Relaxed structures: P63/mmc Ti(0001) on F-43m CuI(111)A

9 cells of Ti(0001) on 4 of CuI(111)A, with [1-210] along [10-1]; the film is strained by −3.7% and −3.7% in the plane and +2.4% along its normal. The learned potential PET-MAD placed the film on the substrate, for up to three pairs of terminations. DFT then relaxed up to 6 Å on each side of the interface, with the rest of the substrate held and the rest of the film rigid, and the same atoms of each slab alone.

The interface (28 Cu, 28 I and 45 Ti atoms), relaxed in r2SCAN+rVV10:
101
Lattice="8.4643 0 0 -4.2321 7.3303 0 0 0 46.08" pbc="T T F"
I 0.008 2.386 6.552
I 4.242 2.436 6.594
I -2.156 6.129 6.563
I 2.171 6.13 6.566
Cu 4.243 0.012 7.464
Cu 2.15 3.647 7.468
Cu 6.337 3.645 7.471
Cu 0.01 4.877 7.533
Cu 0.01 0.001 7.594
I -0.001 0.001 10.149
I 4.23 0.011 10.104
I 2.123 3.66 10.102
I 6.338 3.66 10.103
Cu 2.116 1.222 10.948
Cu 6.348 1.222 10.948
Cu 0 4.887 10.948
Cu 4.232 4.887 10.948
I 2.116 1.222 13.54
I 6.348 1.222 13.54
I 0 4.887 13.54
I 4.232 4.887 13.54
Cu 0 2.443 14.403
Cu 4.232 2.443 14.403
Cu -2.116 6.109 14.403
Cu 2.116 6.109 14.403
I 0 2.443 16.995
I 4.232 2.443 16.995
I -2.116 6.109 16.995
I 2.116 6.109 16.995
Cu 0 0 17.859
Cu 4.232 0 17.859
Cu -2.116 3.665 17.859
Cu 2.116 3.665 17.859
I 0 0 20.451
I 4.232 0 20.451
I -2.116 3.665 20.451
I 2.116 3.665 20.451
Cu 2.116 1.222 21.314
Cu 6.348 1.222 21.314
Cu 0 4.887 21.314
Cu 4.232 4.887 21.314
Cu 4.241 2.455 23.795
I 6.469 1.145 23.869
I 1.984 1.177 23.869
I 4.248 5.048 23.866
I -0.002 4.897 24.024
Cu -0.021 2.482 24.997
Cu -2.071 6.132 24.997
Cu 2.106 6.076 24.994
I 4.226 2.472 26.43
I -0.006 2.463 27.682
I -2.128 6.132 27.68
I 2.12 6.14 27.674
Cu 4.904 1.109 28.499
Cu 2.704 2.543 28.496
Cu 5.069 3.733 28.502
Ti -0.003 0.015 29.689
Ti -0.029 4.93 29.952
Ti 2.818 0.175 30.222
Ti 6.903 2.391 30.223
Ti 2.938 4.825 30.212
Ti 1.328 2.426 30.502
Ti 4.219 2.47 30.537
Ti -2.839 4.999 30.507
Ti 1.483 7.317 30.503
Ti -0.115 1.556 32.484
Ti -1.314 4.016 32.486
Ti 1.417 4.209 32.498
Ti -0.095 6.469 32.491
Ti 2.964 6.47 32.491
Ti -2.824 6.669 32.516
Ti 2.837 1.619 32.709
Ti 5.659 1.669 32.699
Ti 4.195 4.089 32.7
Ti -0.004 0.016 35.007
Ti 2.817 0.016 35.007
Ti 5.639 0.016 35.007
Ti -1.415 2.459 35.007
Ti 1.406 2.459 35.007
Ti 4.228 2.459 35.007
Ti -2.826 4.903 35.007
Ti -0.004 4.903 35.007
Ti 2.817 4.903 35.007
Ti -0.003 1.642 37.408
Ti 2.818 1.642 37.408
Ti 5.639 1.642 37.408
Ti -1.414 4.086 37.408
Ti 1.407 4.086 37.408
Ti 4.229 4.086 37.408
Ti -2.825 6.529 37.408
Ti -0.003 6.529 37.408
Ti 2.818 6.529 37.408
Ti 2.814 0.008 39.633
Ti 5.636 0.008 39.633
Ti 8.457 0.008 39.633
Ti 1.403 2.452 39.633
Ti 4.225 2.452 39.633
Ti 7.046 2.452 39.633
Ti -0.007 4.895 39.633
Ti 2.814 4.895 39.633
Ti 5.635 4.895 39.633

The slab of F-43m CuI(111)A alone (28 Cu and 28 I atoms), relaxed in r2SCAN+rVV10:
56
Lattice="8.4643 0 0 -4.2321 7.3303 0 0 0 34.56" pbc="T T F"
I 0.008 2.386 6.822
I -2.156 6.129 6.833
I 2.171 6.13 6.836
I 4.242 2.436 6.864
Cu 4.243 0.012 7.734
Cu 2.15 3.647 7.737
Cu 6.337 3.645 7.74
Cu 0.01 4.877 7.803
Cu 0.01 0.001 7.864
I -0.001 0.001 10.419
I 4.23 0.011 10.374
I 2.123 3.66 10.372
I 6.338 3.66 10.373
Cu 2.116 1.222 11.218
Cu 6.348 1.222 11.218
Cu 0 4.887 11.218
Cu 4.232 4.887 11.218
I 2.116 1.222 13.809
I 6.348 1.222 13.809
I 0 4.887 13.809
I 4.232 4.887 13.809
Cu 0 2.443 14.673
Cu 4.232 2.443 14.673
Cu -2.116 6.109 14.673
Cu 2.116 6.109 14.673
I 0 2.443 17.265
I 4.232 2.443 17.265
I -2.116 6.109 17.265
I 2.116 6.109 17.265
Cu 0 0 18.129
Cu 4.232 0 18.129
Cu -2.116 3.665 18.129
Cu 2.116 3.665 18.129
I 0 0 20.721
I 4.232 0 20.721
I -2.116 3.665 20.721
I 2.116 3.665 20.721
Cu 2.116 1.222 21.584
Cu 6.348 1.222 21.584
Cu 0 4.887 21.584
Cu 4.232 4.887 21.584
I -0.033 4.908 24.148
I 2.15 1.219 24.176
I 6.421 1.185 24.161
I 4.254 4.862 24.176
Cu 4.393 2.357 25.246
Cu 0.126 2.484 25.195
Cu 2.148 5.984 25.193
Cu -2.06 6.081 25.303
Cu 1.454 4.05 26.898
Cu 3.674 0.268 26.979
Cu 5.843 4.013 27.022
I -0.557 2.657 27.648
I 1.643 6.489 27.641
I 3.633 2.788 27.67
I -2.731 6.464 27.738

The strained slab of P63/mmc Ti(0001) alone (45 Ti atoms), relaxed in r2SCAN+rVV10:
45
Lattice="8.4643 0 0 -4.2321 7.3303 0 0 0 22.4" pbc="T T F"
Ti 0.029 0.002 6.535
Ti 2.851 0.002 6.535
Ti 5.672 0.002 6.535
Ti -1.381 2.445 6.535
Ti 1.44 2.445 6.535
Ti 4.262 2.445 6.535
Ti -2.792 4.889 6.535
Ti 0.03 4.889 6.535
Ti 2.851 4.889 6.535
Ti 0.025 1.633 8.754
Ti 2.846 1.633 8.754
Ti 5.668 1.633 8.754
Ti -1.386 4.077 8.754
Ti 1.436 4.077 8.754
Ti 4.257 4.077 8.754
Ti -2.796 6.52 8.754
Ti 0.025 6.52 8.754
Ti 2.846 6.52 8.754
Ti 0.003 0.018 11.196
Ti 2.824 0.018 11.196
Ti 5.646 0.018 11.196
Ti -1.408 2.462 11.196
Ti 1.413 2.462 11.196
Ti 4.235 2.462 11.196
Ti -2.819 4.905 11.196
Ti 0.003 4.905 11.196
Ti 2.824 4.905 11.196
Ti 0.003 1.645 13.597
Ti 2.825 1.645 13.597
Ti 5.646 1.645 13.597
Ti -1.407 4.088 13.597
Ti 1.414 4.088 13.597
Ti 4.236 4.088 13.597
Ti -2.818 6.531 13.597
Ti 0.003 6.531 13.597
Ti 2.825 6.531 13.597
Ti 0 0.01 15.823
Ti 2.821 0.01 15.823
Ti 5.642 0.01 15.823
Ti -1.411 2.454 15.823
Ti 1.41 2.454 15.823
Ti 4.232 2.454 15.823
Ti -2.822 4.897 15.823
Ti 0 4.897 15.823
Ti 2.821 4.897 15.823

The interface (28 Cu, 28 I and 45 Ti atoms), relaxed in r2SCAN+rVV10:
101
Lattice="8.4643 0 0 -4.2321 7.3303 0 0 0 50.4" pbc="T T F"
I 4.236 2.362 7.662
I -2.043 6.137 7.673
I 2.057 6.149 7.663
Cu 0.008 7.326 8.704
Cu 2.944 4.139 8.92
Cu 5.535 4.125 8.925
Cu 4.237 6.387 8.922
I 0.004 0.03 11.288
I 4.235 -0.001 11.271
I -2.086 3.651 11.29
I 2.096 3.652 11.287
Cu 2.148 1.207 12.126
Cu 6.328 1.204 12.125
Cu 0.007 4.917 12.127
Cu 4.24 4.886 12.068
I 2.116 1.222 14.71
I 6.348 1.222 14.71
I 0 4.887 14.71
I 4.232 4.887 14.71
Cu 0 2.443 15.574
Cu 4.232 2.443 15.574
Cu -2.116 6.109 15.574
Cu 2.116 6.109 15.574
I 0 2.443 18.165
I 4.232 2.443 18.165
I -2.116 6.109 18.165
I 2.116 6.109 18.165
Cu 0 0 19.029
Cu 4.232 0 19.029
Cu -2.116 3.665 19.029
Cu 2.116 3.665 19.029
I 0 0 21.621
I 4.232 0 21.621
I -2.116 3.665 21.621
I 2.116 3.665 21.621
Cu 2.116 1.222 22.485
Cu 6.348 1.222 22.485
Cu 0 4.887 22.485
Cu 4.232 4.887 22.485
I 2.116 1.222 25.076
I 6.348 1.222 25.076
I 0 4.887 25.076
I 4.232 4.887 25.076
Cu 0.057 2.408 26.2
Cu 4.299 2.406 26.168
Cu -2.094 6.095 26.227
Cu 2.177 6.077 26.199
Cu 3.401 0.438 27.703
Cu 7.719 0.432 27.729
Cu 1.311 4.131 27.721
Cu 5.556 4.165 27.705
I -0.853 2.901 28.626
I 3.437 2.903 28.584
I 1.292 6.622 28.622
I -2.925 6.576 28.763
I 1.419 4.08 31.379
Ti 3.552 2.849 33.157
Ti 8.01 0.276 33.287
Ti 5.093 0.426 33.425
Ti 6.422 2.728 33.424
Ti -0.532 5.208 33.355
Ti 2.287 0.287 33.471
Ti 5.139 5.228 33.471
Ti 0.768 2.567 33.575
Ti 2.405 5.401 33.575
Ti 6.6 1.091 35.608
Ti 3.685 1.222 35.615
Ti 5.028 3.55 35.614
Ti -0.587 3.609 35.646
Ti 2.284 3.582 35.611
Ti 0.826 6.057 35.647
Ti -1.888 5.991 35.685
Ti 0.88 1.058 35.772
Ti 3.768 6.059 35.772
Ti 2.294 0.318 38.114
Ti 5.116 0.318 38.114
Ti 7.937 0.318 38.114
Ti 0.884 2.762 38.114
Ti 3.705 2.762 38.114
Ti 6.527 2.762 38.114
Ti -0.527 5.205 38.114
Ti 2.294 5.205 38.114
Ti 5.116 5.205 38.114
Ti 0.882 1.131 40.515
Ti 3.703 1.131 40.515
Ti 6.525 1.131 40.515
Ti -0.529 3.574 40.515
Ti 2.292 3.574 40.515
Ti 5.114 3.574 40.515
Ti -1.94 6.018 40.515
Ti 0.882 6.018 40.515
Ti 3.703 6.018 40.515
Ti 2.286 0.317 42.741
Ti 5.107 0.317 42.741
Ti 7.929 0.317 42.741
Ti 0.875 2.761 42.741
Ti 3.697 2.761 42.741
Ti 6.518 2.761 42.741
Ti -0.535 5.204 42.741
Ti 2.286 5.204 42.741
Ti 5.107 5.204 42.741

The slab of F-43m CuI(111)A alone (28 Cu and 28 I atoms), relaxed in r2SCAN+rVV10:
56
Lattice="8.4643 0 0 -4.2321 7.3303 0 0 0 38.4" pbc="T T F"
I 4.236 2.362 7.04
I 2.057 6.149 7.04
I -2.043 6.137 7.051
Cu 0.008 7.326 8.082
Cu 2.944 4.139 8.298
Cu 5.535 4.125 8.303
Cu 4.237 6.387 8.299
I 4.235 -0.001 10.649
I 0.004 0.03 10.666
I -2.086 3.651 10.668
I 2.096 3.652 10.664
Cu 4.24 4.886 11.446
Cu 2.148 1.207 11.503
Cu 6.328 1.204 11.503
Cu 0.007 4.917 11.505
I 2.116 1.222 14.088
I 6.348 1.222 14.088
I 0 4.887 14.088
I 4.232 4.887 14.088
Cu 0 2.443 14.951
Cu 4.232 2.443 14.951
Cu -2.116 6.109 14.951
Cu 2.116 6.109 14.951
I 0 2.443 17.543
I 4.232 2.443 17.543
I -2.116 6.109 17.543
I 2.116 6.109 17.543
Cu 0 0 18.407
Cu 4.232 0 18.407
Cu -2.116 3.665 18.407
Cu 2.116 3.665 18.407
I 0 0 20.999
I 4.232 0 20.999
I -2.116 3.665 20.999
I 2.116 3.665 20.999
Cu 2.116 1.222 21.863
Cu 6.348 1.222 21.863
Cu 0 4.887 21.863
Cu 4.232 4.887 21.863
I 2.116 1.222 24.454
I 6.348 1.222 24.454
I 0 4.887 24.454
I 4.232 4.887 24.454
Cu 0.025 2.364 25.474
Cu -2.044 6.069 25.549
Cu 2.196 6.127 25.474
Cu 4.294 2.4 25.593
Cu 7.828 0.365 27.112
Cu 5.712 4.031 27.135
Cu 3.603 0.355 27.158
I -0.603 2.824 27.917
I 1.49 6.423 27.921
I -2.769 6.481 28.014
I 3.651 2.773 28.053
Cu 1.47 4.02 28.979
I 1.785 3.839 31.368
